Relaxed structures: amorphous SiO2/HfO2 with an oxide layer of 50% Ge and 50% V

Each slab has the added oxide between SiO2 below and HfO2 above. Learned potentials melted, quenched and relaxed it. DFT then relaxed only its middle, for up to 12 steps.

A slab (Ge4Hf24O114Si24V4), relaxed in r2SCAN:
170
Lattice="10.5 0 0 0 10.5 0 0 0 30" pbc="T T F"
O 10.183 8.895 5.326
O 0.717 1.18 5.549
O 9.416 6.224 5.597
O 10.373 3.712 5.675
O 7.665 4.291 5.946
O 4.187 0.811 6.044
Si 0.645 10.102 6.021
O 5.076 3.48 6.089
Si 9.2 7.764 6.092
O 7.568 8.087 6.145
O 2.51 2.918 6.226
O 2.205 9.547 6.177
Si 9.216 4.729 6.25
Si 0.905 2.618 6.351
O 4.89 8.663 6.499
Si 3.995 2.358 6.618
Si 6.223 4.49 6.694
O 5.842 6.102 6.656
Si 3.746 9.859 6.717
Si 6.169 7.696 6.954
O 10.27 10.38 7.354
O 9.73 7.758 7.626
O 9.373 4.705 7.881
O 0.59 2.769 7.971
O 4.166 2.169 8.238
O 6.368 3.982 8.222
O 3.679 10.112 8.337
Si 9.988 9.17 8.368
O 6.127 0.39 8.519
O 6.428 7.874 8.578
Si 10.389 3.931 8.893
Si 4.596 0.791 9
O 0.977 9.071 8.988
O 8.571 9.499 9.045
Si 6.953 9.365 9.219
O 2.382 6.907 9.251
Si 7.304 4.146 9.634
O 8.89 3.556 9.786
O 1.049 4.472 9.847
O 7.344 5.764 10.005
Si 1.537 8.06 10.087
O 4.957 6.741 10.266
O 3.572 3.498 10.388
Si 3.43 6.905 10.533
O 4.648 1.181 10.575
O 6.282 3.357 10.693
Si 6.486 6.972 10.725
O 6.795 8.64 10.71
Si 2.278 4.282 10.912
Si 4.825 2.741 11.113
O 0.34 7.564 11.059
O 2.843 8.363 11.061
O 2.861 5.7 11.431
O 1.668 3.622 12.249
O 6.51 6.582 12.306
O 9.115 6.34 12.478
Si 0.019 7.137 12.598
O 4.562 2.847 12.723
Si 7.736 6.38 13.322
O 1.004 6.148 13.368
O 8.524 0.523 13.528
O 0.133 8.478 13.554
Ge 1.767 4.644 13.671
O 3.4 5.158 14.094
Si 4.262 2.355 14.246
O 7.961 7.726 14.171
O 7.456 5.113 14.286
O 5.364 1.196 14.431
O 2.743 1.822 14.495
O 8.814 2.936 14.683
O 0.915 3.657 14.815
V 8.926 1.197 14.891
O 0.233 1.044 15.095
Si 1.381 2.18 15.345
V 0.229 8.646 15.319
O 6.131 9.438 15.376
O 4.517 3.388 15.546
Si 8.098 4.182 15.462
Ge 7.612 8.572 15.601
Si 5.993 0.503 15.735
Ge 3.917 5.168 15.791
O 0.246 7.129 15.945
O 9.149 9.391 15.929
O 7.544 0.956 16.022
O 1.669 9.091 16.036
O 3.928 7.047 16.168
O 7.054 3.5 16.45
O 9.067 5.128 16.352
O 2.378 5.113 16.617
O 6.977 7.371 16.724
O 1.567 2.348 16.945
O 5.072 0.917 17.008
O 5.072 5.21 17.205
Hf 2.026 7.212 17.254
V 5.378 7.27 17.397
Hf 5.542 3.021 17.549
O 4.82 8.78 17.777
Ge 9.509 5.32 18.027
Hf 1.628 3.935 18.127
O 0.717 5.845 18.124
O 9.964 3.693 18.599
O 3.611 3.443 18.669
O 1.962 8.583 18.738
O 3.114 6.382 18.947
O 6.094 1.652 19.045
O 8.886 6.588 18.959
O 5.9 6.794 19.027
Hf 4.811 0.027 19.146
O 2.898 0.726 19.236
O 6.276 4.096 19.152
O 6.873 9.598 19.286
O 9.749 0.966 19.42
O 9.749 9.093 19.372
Hf 4.628 5.147 19.585
Hf 1.035 10.262 19.621
V 8.352 10.153 20
O 1.434 3.531 20.161
O 4.529 8.912 20.419
Hf 9.994 2.664 20.515
Hf 9.738 7.425 20.647
Hf 2.71 7.684 20.602
Hf 3.026 2.317 20.67
Hf 6.449 2.729 20.729
Hf 6.36 7.851 20.743
O 8.278 3.497 20.858
O 7.908 0.967 21.092
O 4.712 1.089 21.075
O 1.163 1.232 21.14
O 4.556 3.712 21.051
O 1.025 6.472 21.059
O 1.262 9.058 21.105
O 4.622 6.471 21.172
O 7.959 6.52 21.22
O 8.212 8.957 21.246
O 2.847 2.311 22.791
O 6.347 2.309 22.792
O 9.853 2.313 22.793
O 2.846 7.561 22.79
O 6.35 7.557 22.788
O 9.858 7.563 22.791
O 2.844 5.033 22.988
O 6.346 5.031 22.985
O 9.847 5.034 22.985
O 2.848 10.284 22.991
O 6.347 10.281 22.985
O 9.849 10.284 22.99
Hf 1.098 0.899 23.278
Hf 4.597 0.897 23.276
Hf 8.097 0.895 23.277
Hf 4.595 6.146 23.27
Hf 8.096 6.146 23.272
Hf 1.096 6.15 23.274
Hf 2.843 3.561 24.377
Hf 6.344 3.559 24.376
Hf 9.847 3.563 24.377
Hf 2.848 8.809 24.377
Hf 6.347 8.807 24.375
Hf 9.85 8.812 24.379
O 1.097 2.269 24.75
O 4.595 2.264 24.75
O 8.093 2.264 24.748
O 4.598 7.512 24.743
O 8.098 7.514 24.744
O 1.093 4.711 24.803
O 4.596 4.705 24.798
O 8.095 4.707 24.799
O 1.097 7.517 24.75
O 1.099 9.959 24.807
O 4.599 9.954 24.802
O 8.096 9.956 24.802

A slab (Ge4Hf24O114Si24V4), relaxed in r2SCAN:
170
Lattice="10.5 0 0 0 10.5 0 0 0 30" pbc="T T F"
O 1.71 0.561 5.437
O 2.025 3.406 5.565
O 2.77 6.049 5.827
O 9.518 6.581 5.817
O 8.828 3.955 5.876
O 4.935 7.755 5.94
O 2.35 8.626 5.945
O 10.242 9.147 5.911
Si 1.447 2 6.158
O 10.325 1.927 6.281
Si 1.227 9.735 6.28
O 7.623 1.511 6.386
Si 3.375 7.465 6.396
Si 2.111 4.739 6.541
O 7.717 8.217 6.492
Si 9.323 7.994 6.599
Si 8.882 2.516 6.653
Si 9.522 5.212 6.66
Si 6.15 8.318 6.912
O 0.576 4.932 7.039
O 5.924 9.937 7.004
Si 6.875 0.625 7.552
O 2.175 1.933 7.616
O 3.033 4.495 7.836
O 1.116 10.161 7.87
O 8.635 5.38 8.027
O 3.365 7.484 8.021
O 9.944 7.774 8.105
O 8.842 2.826 8.251
O 5.944 7.46 8.292
O 8.086 10.448 8.397
O 5.98 1.523 8.544
Si 1.67 0.915 8.768
Si 8.258 4.146 9.002
Si 4.543 7.228 9.11
O 6.67 3.954 9.226
O 0.157 1.234 9.427
Si 3.393 4.431 9.396
Si 9.22 0.391 9.585
Si 5.772 2.686 9.638
O 4.233 3.089 9.655
O 4.308 5.727 9.678
Si 10.173 8.022 9.665
O 2.786 0.564 9.809
O 9.647 9.452 10.148
O 1.229 7.953 10.178
O 9.004 4.147 10.429
O 2.138 4.288 10.416
O 9.307 6.954 10.544
O 4.691 8.076 10.499
O 8.392 1.073 10.78
O 6.185 2.359 11.151
Si 2.761 0.6 11.428
O 4.309 0.363 11.741
Si 1.545 8.326 11.748
Si 7.439 1.697 11.914
O 2.293 2.035 11.943
Si 1.965 3.614 11.902
O 1.743 9.936 11.948
Si 9.338 3.98 12.004
Si 4.502 7.752 12.101
Si 9.398 6.923 12.157
O 0.396 3.665 12.269
O 2.892 7.656 12.298
O 8.353 2.842 12.646
O 5.031 6.3 12.618
O 0.304 7.657 12.565
O 9.128 5.434 12.695
O 6.729 0.609 12.897
O 2.932 4.37 12.944
O 8.236 7.802 12.911
Si 5.197 0.032 13.049
O 5.215 8.896 13.021
Ge 4.146 5.315 13.776
O 9.084 10.102 14.208
O 4.457 0.747 14.271
O 5.376 4.247 14.51
V 8.591 8.437 14.493
O 3.343 6.274 14.966
O 9.879 7.641 15.179
O 10.126 2.195 15.523
O 2.393 2.556 15.496
O 7.277 8.196 15.531
V 9.71 0.478 15.634
Ge 3.598 1.219 15.732
O 0.118 4.8 15.684
V 0.865 3.33 16.106
O 0.537 10.166 16.136
V 5.642 3.681 16.166
O 3.005 10.271 16.375
O 4.967 2.111 16.49
Ge 3.432 6.566 16.738
O 8.575 0.115 16.767
Hf 0.21 6.638 16.819
O 5.098 7.343 16.77
O 7.134 3.844 16.875
O 2.049 7.796 16.942
O 4.678 4.77 17.065
O 2.032 5.346 17.084
O 8.457 6.271 17.125
Ge 6.874 7.292 17.102
O 0.837 3.18 17.765
Hf 1.664 9.74 17.894
O 10.232 8.242 18.178
O 7.221 8.521 18.328
O 10.486 0.377 18.746
O 2.866 0.586 18.727
O 7.082 0.741 18.727
O 10.426 5.683 18.709
O 6.59 6.183 18.671
Hf 8.319 4.845 18.767
O 3.478 6.31 18.792
Hf 8.602 10 18.802
Hf 1.802 4.707 19.09
Hf 5.039 4.906 19.144
O 3.599 3.571 19.297
O 9.031 3.116 19.488
O 6.602 3.783 19.612
O 1.754 8.529 19.767
Hf 10.396 7.384 20.07
Hf 3.188 1.759 20.208
Hf 10.435 1.812 20.214
Hf 6.954 1.9 20.219
O 1.407 3.181 20.311
Hf 6.863 7.577 20.252
O 5.126 8.559 20.277
Hf 3.432 7.597 20.372
O 8.709 8.582 20.387
O 8.529 6.008 20.491
O 8.651 0.762 20.74
O 5.102 1.2 20.72
O 1.606 6.064 20.688
O 5.09 6.023 20.807
O 1.565 0.714 20.883
O 3.349 1.97 22.393
O 6.849 1.977 22.398
O 10.343 1.974 22.387
O 3.358 7.219 22.388
O 6.864 7.226 22.392
O 10.348 7.22 22.383
O 3.354 4.691 22.589
O 6.853 4.698 22.595
O 10.353 4.692 22.585
O 3.356 9.943 22.58
O 6.854 9.947 22.588
O 10.351 9.947 22.577
Hf 1.602 0.559 22.866
Hf 5.104 0.562 22.879
Hf 8.602 0.566 22.872
Hf 1.603 5.805 22.87
Hf 5.104 5.81 22.878
Hf 8.606 5.813 22.874
Hf 3.35 3.22 23.981
Hf 6.851 3.227 23.985
Hf 10.35 3.221 23.977
Hf 3.355 8.473 23.971
Hf 6.859 8.475 23.977
Hf 10.354 8.474 23.967
O 1.595 1.925 24.342
O 1.604 7.177 24.337
O 5.109 7.178 24.347
O 8.614 7.181 24.349
O 5.097 1.928 24.355
O 8.602 1.932 24.35
O 1.601 4.368 24.404
O 5.098 4.371 24.409
O 8.603 4.376 24.406
O 1.605 9.619 24.392
O 5.104 9.619 24.401
O 8.607 9.625 24.399

A slab (Ge4Hf24O114Si24V4), relaxed in r2SCAN:
170
Lattice="10.5 0 0 0 10.5 0 0 0 30" pbc="T T F"
O 8.546 9.016 5.339
O 9.991 1.163 5.536
O 8.214 6.169 5.569
O 1.482 3.083 5.965
O 9.409 3.753 5.982
Si 7.879 7.685 6.103
Si 9.007 10.452 6.091
O 6.736 4.058 6.165
O 2.165 5.665 6.248
O 7.59 0.715 6.308
Si 10.462 2.546 6.325
O 6.249 7.796 6.258
Si 8.198 4.75 6.412
O 4.088 3.887 6.585
O 3.49 7.952 6.552
Si 2.477 4.132 6.733
O 5.176 10.099 6.774
Si 4.969 8.501 6.996
Si 2.273 7.023 7.146
Si 5.566 3.624 7.214
O 0.841 7.789 7.196
Si 6.334 0.602 7.326
O 9.816 9.944 7.416
O 5.664 2.043 7.526
O 8.616 7.689 7.541
O 10.492 2.224 7.908
Si 10.016 8.405 7.917
O 8.33 4.993 8.029
O 2.137 4.033 8.318
O 5.89 4.426 8.613
O 4.992 8.235 8.585
O 6.987 0.029 8.691
O 2.608 6.528 8.671
Si 7.31 4.896 9.293
Si 10.407 1.744 9.467
Si 2.11 5.213 9.46
O 0.043 8.626 9.454
O 4.475 0.22 9.692
O 1.086 0.621 9.69
Si 4.339 9.078 9.84
O 9.041 0.996 9.901
O 2.709 8.945 9.912
O 0.58 5.426 9.985
Si 7.655 0.254 10.129
O 7.412 6.26 10.102
Si 1.208 9.553 10.135
O 7.477 3.629 10.369
O 10.45 3.001 10.506
O 4.975 2.914 10.59
Si 4.959 1.289 10.797
O 2.999 4.982 10.808
O 7.771 9.359 10.921
O 6.571 1.072 11.014
O 5.21 8.599 11.137
Si 10.46 4.493 11.178
Si 6.245 3.499 11.498
Si 7.654 5.936 11.702
O 0.941 9.492 11.738
O 9.123 5.211 11.772
Si 6.66 8.688 11.914
O 6.375 5.007 12.107
O 4.087 1.087 12.155
O 1.022 4.469 12.407
Si 2.615 4.768 12.393
O 7.407 7.34 12.401
O 5.96 2.726 12.936
O 3.424 3.539 13.046
Si 4.418 2.272 13.25
O 2.943 6.108 13.254
O 6.393 9.439 13.313
V 1.206 9.699 13.435
O 0.628 0.877 13.611
O 2.801 8.909 13.564
O 8.34 0.425 13.896
O 9.345 3.094 13.968
O 0.144 8.628 14.057
Ge 9.643 1.437 14.392
Ge 3.006 7.374 14.418
O 8.506 5.929 14.531
Si 7.389 9.765 14.561
O 4.215 1.65 14.71
Ge 9.327 4.464 15.072
O 8.256 8.566 15.188
O 4.503 7.429 15.339
O 0.294 5.36 15.355
Hf 9.775 7.2 15.433
O 1.804 7.431 15.713
O 1.901 10.31 15.68
O 6.198 5.484 15.787
O 6.443 10.339 15.763
O 9.795 1.285 16.117
Hf 3.318 1.1 16.3
O 8.548 3.881 16.583
V 5.326 6.483 16.615
O 2.518 2.852 16.791
O 10.298 8.731 17.145
Hf 2.018 8.883 17.097
O 3.905 5.626 17.257
O 3.857 9.651 17.254
O 9.277 6.442 17.39
Hf 5.907 9.86 17.552
Hf 9.777 0.178 17.659
O 4.862 1.435 17.719
O 6.136 7.853 17.672
V 2.868 4.234 17.781
Ge 8.362 4.976 17.928
O 1.268 0.061 18.249
O 7.884 10.177 18.235
O 1.505 4.801 18.366
O 6.744 5.47 18.376
O 1.63 7.595 18.829
Hf 10.065 7.61 18.914
O 3.825 3.599 19.126
O 9.133 4.192 19.333
O 9.682 1.306 19.406
V 4.629 1.368 19.508
O 5.821 0.103 19.616
O 3.122 0.772 19.844
Hf 6.578 6.986 19.806
O 4.621 7.629 19.84
O 8.586 6.851 19.862
O 9.863 9.417 19.877
Hf 1.096 0.228 20.245
Hf 7.949 10.462 20.29
Hf 2.881 7.354 20.464
Hf 9.489 2.887 20.685
O 5.115 2.354 20.825
Hf 4.417 4.239 20.939
O 7.133 8.809 20.946
O 7.763 1.892 20.992
O 2.682 5.43 20.956
O 6.022 5.428 20.991
O 1.895 9.032 21.048
O 0.909 2.044 21.071
O 3.284 0.198 22.645
O 3.283 3.702 22.647
O 3.285 7.201 22.645
O 8.536 0.201 22.654
O 8.533 3.704 22.654
O 8.535 7.2 22.652
O 0.756 0.206 22.845
O 6.008 0.208 22.844
O 0.755 3.705 22.842
O 6.007 3.707 22.845
O 0.757 7.205 22.844
O 6.009 7.207 22.846
Hf 1.87 1.956 23.129
Hf 7.122 1.956 23.136
Hf 1.871 5.455 23.13
Hf 7.123 5.456 23.139
Hf 1.872 8.955 23.13
Hf 7.124 8.956 23.137
Hf 4.535 0.204 24.23
Hf 9.788 0.205 24.237
Hf 4.535 3.705 24.231
Hf 9.788 3.705 24.236
Hf 4.535 7.205 24.232
Hf 9.788 7.204 24.236
O 3.241 1.953 24.6
O 8.492 1.956 24.61
O 3.243 5.456 24.602
O 8.493 5.457 24.612
O 3.242 8.953 24.603
O 8.494 8.952 24.611
O 0.434 1.956 24.658
O 5.682 1.956 24.658
O 0.435 5.454 24.656
O 5.682 5.455 24.659
O 0.434 8.956 24.657
O 5.682 8.957 24.658

A slab (Ge4Hf24O114Si24V4), relaxed in r2SCAN:
170
Lattice="10.5 0 0 0 10.5 0 0 0 30" pbc="T T F"
O 1.194 2.421 5.351
O 9.444 0.815 5.71
O 1.853 4.984 5.734
O 3.773 2.955 5.776
O 1.628 7.661 5.829
O 5.391 8.342 5.985
O 7.312 9.922 6.01
O 5.031 0.62 6.125
Si 2.246 3.444 6.069
O 3.962 6.274 6.055
O 1.341 10.381 6.13
Si 0.433 1.247 6.173
O 9.752 8.802 6.299
Si 2.404 6.354 6.424
O 6.418 5.698 6.556
Si 0.856 8.887 6.567
Si 5.823 9.786 6.598
Si 8.786 10.09 6.562
Si 4.861 2.137 6.683
O 6.269 3.005 6.695
Si 5.295 6.881 6.699
Si 6.443 4.4 7.548
O 0.125 1.775 7.676
O 2.088 3.343 7.668
O 2.34 6.485 8.053
O 4.353 1.982 8.234
O 1.108 8.76 8.165
O 5.719 9.681 8.227
O 8.699 10.322 8.178
O 5.27 7.155 8.3
O 5.158 4.375 8.544
O 7.704 4.504 8.579
Si 0.986 2.712 8.656
Si 1.553 7.498 9.066
Si 5.941 8.342 9.156
O 0.121 3.906 9.303
Si 4.443 3.169 9.358
O 7.547 8.188 9.367
Si 8.407 9.576 9.581
O 1.671 1.719 9.727
O 0.375 6.622 9.691
O 3.236 3.973 10.093
Si 7.8 4.562 10.236
O 2.51 8.083 10.194
Si 0.146 5.155 10.325
O 9.767 9.344 10.444
O 5.05 8.61 10.496
O 5.189 2.406 10.576
O 7.43 10.438 10.554
O 9.141 5.213 10.824
O 7.646 3.06 10.861
Si 3.569 8.925 11.048
O 3.168 0.005 11.109
O 6.729 5.476 11.077
Si 2.052 1.198 11.203
O 1.221 4.832 11.46
Si 2.636 4.057 11.611
Si 6.322 2.597 11.705
O 0.714 0.597 11.872
Si 10.189 9.862 11.932
O 2.539 2.482 12.067
Si 7.327 10.387 12.178
O 6.581 1.257 12.567
O 3.341 8.34 12.576
O 3.428 4.954 12.672
Si 6.526 5.247 12.702
O 0.448 8.652 12.711
O 8.858 10.307 12.736
O 5.88 3.742 12.759
O 6.532 9.101 12.774
O 5.594 6.472 13.198
Ge 1.937 8.714 13.591
O 0.406 3.511 13.731
O 7.724 5.139 13.8
Hf 3.82 6.215 14.128
V 6.225 8.472 14.433
O 2.093 10.149 14.485
O 2.063 7.312 14.595
O 4.666 8.146 14.888
V 1.327 3.519 15.015
O 2.285 2.068 15.117
O 2.317 5.002 15.163
O 7.291 7.426 15.22
O 6.708 9.954 15.242
O 9.877 5.983 15.53
Si 2.478 0.588 15.734
O 5.074 5.557 15.725
Hf 8.042 5.613 15.677
O 6.717 1.99 15.897
O 3.994 0.523 16.259
Hf 1.076 6.515 16.29
V 7.493 0.547 16.374
O 9.309 0.643 16.378
O 0.358 3.592 16.422
O 0.481 8.343 16.576
O 1.513 0.304 17.028
O 3.952 3.573 17.097
O 8.368 4.114 17.208
V 4.215 5.244 17.172
Ge 10.136 9.749 17.158
Hf 5.072 1.836 17.253
O 2.888 6.261 17.33
O 8.406 9.088 17.297
O 6.603 0.482 17.797
O 7.561 6.407 17.869
Ge 10.031 3.851 17.971
O 0.314 5.498 18.296
Ge 7.44 8.108 18.402
O 5.201 5.527 18.62
O 5.834 8.716 18.64
O 0.347 2.42 18.73
O 6.118 2.94 18.699
O 0.16 9.856 18.851
O 3.822 1.57 18.974
Hf 7.17 4.598 18.954
Hf 1.981 0.543 19.1
O 8.938 3.904 19.637
O 3.097 9.6 19.755
O 8.3 8.21 19.935
O 2.692 6.44 20.05
Hf 0.857 5.937 20.255
Hf 4.96 9.355 20.33
Hf 4.986 2.543 20.43
O 8.819 0.74 20.584
Hf 9.965 2.335 20.573
O 3.656 3.934 20.635
Hf 4.42 5.764 20.583
Hf 9.674 9.43 20.573
O 5.715 0.642 20.944
O 0.981 0.837 20.872
O 6.242 4.314 20.86
O 0.733 4.117 21.03
O 5.538 7.55 21
O 0.461 7.761 20.965
O 4.765 2.422 22.63
O 10.015 2.423 22.629
O 4.764 5.925 22.629
O 10.014 5.925 22.627
O 4.764 9.422 22.628
O 10.014 9.425 22.627
O 2.043 2.416 22.825
O 7.293 2.417 22.826
O 2.042 5.915 22.824
O 7.293 5.915 22.827
O 2.042 9.416 22.824
O 7.292 9.416 22.824
Hf 0.929 0.666 23.113
Hf 6.179 0.665 23.112
Hf 0.93 4.166 23.113
Hf 6.18 4.168 23.114
Hf 0.93 7.666 23.111
Hf 6.18 7.666 23.113
Hf 3.515 2.415 24.215
Hf 8.766 2.417 24.214
Hf 3.515 5.915 24.214
Hf 8.766 5.916 24.213
Hf 3.516 9.415 24.212
Hf 8.766 9.416 24.213
O 2.37 0.665 24.639
O 4.811 0.668 24.585
O 7.62 0.666 24.637
O 10.061 0.671 24.586
O 2.369 4.165 24.639
O 4.81 4.17 24.585
O 7.62 4.166 24.641
O 10.061 4.171 24.583
O 2.37 7.665 24.637
O 4.811 7.671 24.586
O 7.621 7.666 24.638
O 10.061 7.671 24.584

A slab (Ge4Hf24O114Si24V4), relaxed in r2SCAN:
170
Lattice="10.5 0 0 0 10.5 0 0 0 30" pbc="T T F"
O 4.05 3.231 5.429
O 6.595 4.036 5.501
O 1.349 4.02 5.681
O 7.47 6.649 5.692
O 6.12 1.372 5.838
O 5.039 7.69 5.847
O 3.249 5.728 5.912
Si 5.555 2.891 6.013
O 6.96 9.418 6.049
O 9.084 4.483 6.1
Si 2.902 4.169 6.161
Si 7.578 5.099 6.266
Si 6.583 7.89 6.328
O 8.576 0.774 6.52
Si 0.034 3.964 6.666
Si 3.808 7.034 6.676
Si 7.029 0.372 6.774
O 2.605 8.134 6.785
O 0.534 10.145 7.018
O 0.008 2.388 7.053
Si 9.966 0.881 7.33
O 5.448 2.96 7.62
Si 1.488 8.949 7.671
O 2.979 3.756 7.753
O 6.995 5.216 7.801
O 0.316 5.029 7.857
O 4.504 6.445 8.05
O 6.71 7.757 7.953
O 0.514 7.755 8.227
O 6.599 0.377 8.399
Si 6.077 6.374 8.519
Si 4.164 3.02 8.577
O 2.411 9.719 8.757
O 9.461 0.794 8.86
Si 0.559 6.25 8.868
O 3.743 1.508 8.985
Si 7.91 0.523 9.463
O 2.04 5.962 9.532
Si 3.136 0.231 9.818
O 4.238 4.082 9.824
O 9.891 6.277 9.947
O 6.188 6.388 10.116
O 7.546 1.872 10.256
O 7.832 4.402 10.314
Si 2.92 4.902 10.403
O 7.91 9.813 10.549
O 4.434 9.985 10.482
O 9.999 2.931 10.58
Si 8.422 3.04 10.904
O 1.953 3.706 10.891
O 2.206 0.592 11.142
Si 7.093 5.552 11.157
Si 9.819 6.33 11.555
Si 0.543 3.568 11.654
O 3.466 5.752 11.684
O 8.232 6.428 11.893
O 0.009 5.01 12.144
O 0.152 7.568 12.123
Si 7.559 9.682 12.142
Si 4.66 9.849 12.078
O 6.152 4.845 12.242
O 6.047 9.066 12.331
O 8.287 3.081 12.518
Si 2.07 0.04 12.721
O 4.847 0.87 12.748
O 7.551 0.638 12.805
O 3.272 9.386 12.782
Ge 4.585 5.166 12.861
O 0.636 2.678 12.96
O 8.634 8.876 12.985
O 0.578 9.954 12.954
Si 10.206 8.616 13.274
O 4.059 3.537 13.374
Si 7.947 1.953 13.614
O 2.273 1.057 13.977
V 4.779 2.096 13.957
O 4.79 6.274 14.139
O 6.452 2.427 14.223
O 9.159 1.728 14.637
O 10.394 8.042 14.736
Hf 0.613 2.123 14.793
O 0.469 3.958 15.446
O 4.27 1.903 15.583
Ge 4.97 6.16 15.877
O 4.249 7.682 16.244
O 4.154 4.649 16.346
O 1.423 6.358 16.295
O 9.165 9.811 16.415
O 6.569 6.101 16.524
V 0.307 5.221 16.635
O 9.362 6.146 16.66
Hf 10.335 8.181 16.711
Ge 4.812 3.098 16.838
O 1.481 9.278 16.815
O 6.482 2.898 17.01
O 1.563 2.204 17.119
Hf 3.251 8.81 17.436
O 9.127 2.273 17.517
Ge 9.071 0.581 17.567
Hf 7.509 6.053 18.242
O 4.028 2.475 18.288
O 7.439 0.511 18.391
O 0.624 4.812 18.356
O 4.587 9.891 18.396
O 8.692 7.849 18.468
V 2.146 2.396 18.642
O 8.597 4.409 18.629
O 0.725 7.276 18.617
Hf 7.413 2.723 18.811
O 3.19 7.354 18.806
O 10.084 10.493 18.879
O 2.814 4.377 19.016
O 6.138 4.631 19.13
O 2.322 0.723 19.202
O 6.22 7.425 19.152
V 1.949 5.975 19.253
Hf 7.282 9.226 19.283
O 0.828 2.639 19.863
Hf 4.484 0.621 20.104
O 5.879 2.173 20.07
Hf 9.908 4.19 20.149
Hf 4.562 3.972 20.177
Hf 10.037 7.749 20.235
Hf 4.583 7.863 20.289
Hf 0.587 0.485 20.452
O 8.699 2.634 20.577
O 8.894 5.991 20.633
O 5.902 9.582 20.599
O 1.067 5.878 20.665
O 3.753 5.924 20.696
O 8.62 9.195 20.718
O 3.41 2.365 20.762
O 0.855 9.145 20.782
O 3.425 9.421 20.775
O 4.672 0.655 22.347
O 9.921 0.656 22.34
O 4.669 4.152 22.348
O 9.919 4.153 22.342
O 4.667 7.65 22.341
O 9.916 7.651 22.336
O 2.142 0.655 22.541
O 7.389 0.651 22.538
O 2.139 4.153 22.541
O 7.388 4.15 22.54
O 2.136 7.653 22.53
O 7.387 7.652 22.53
Hf 3.256 2.404 22.832
Hf 8.505 2.402 22.825
Hf 3.253 5.904 22.825
Hf 8.503 5.902 22.819
Hf 3.253 9.402 22.823
Hf 8.503 9.401 22.817
Hf 5.918 0.649 23.932
Hf 0.666 0.651 23.928
Hf 0.664 4.152 23.93
Hf 5.917 4.151 23.933
Hf 5.916 7.65 23.925
Hf 0.664 7.652 23.922
O 4.619 2.405 24.311
O 9.867 2.404 24.302
O 1.809 5.905 24.349
O 4.617 5.905 24.303
O 7.061 5.903 24.347
O 9.866 5.907 24.298
O 1.811 9.399 24.347
O 4.619 9.4 24.297
O 7.062 9.398 24.347
O 9.868 9.403 24.293
O 1.81 2.403 24.355
O 7.062 2.399 24.351
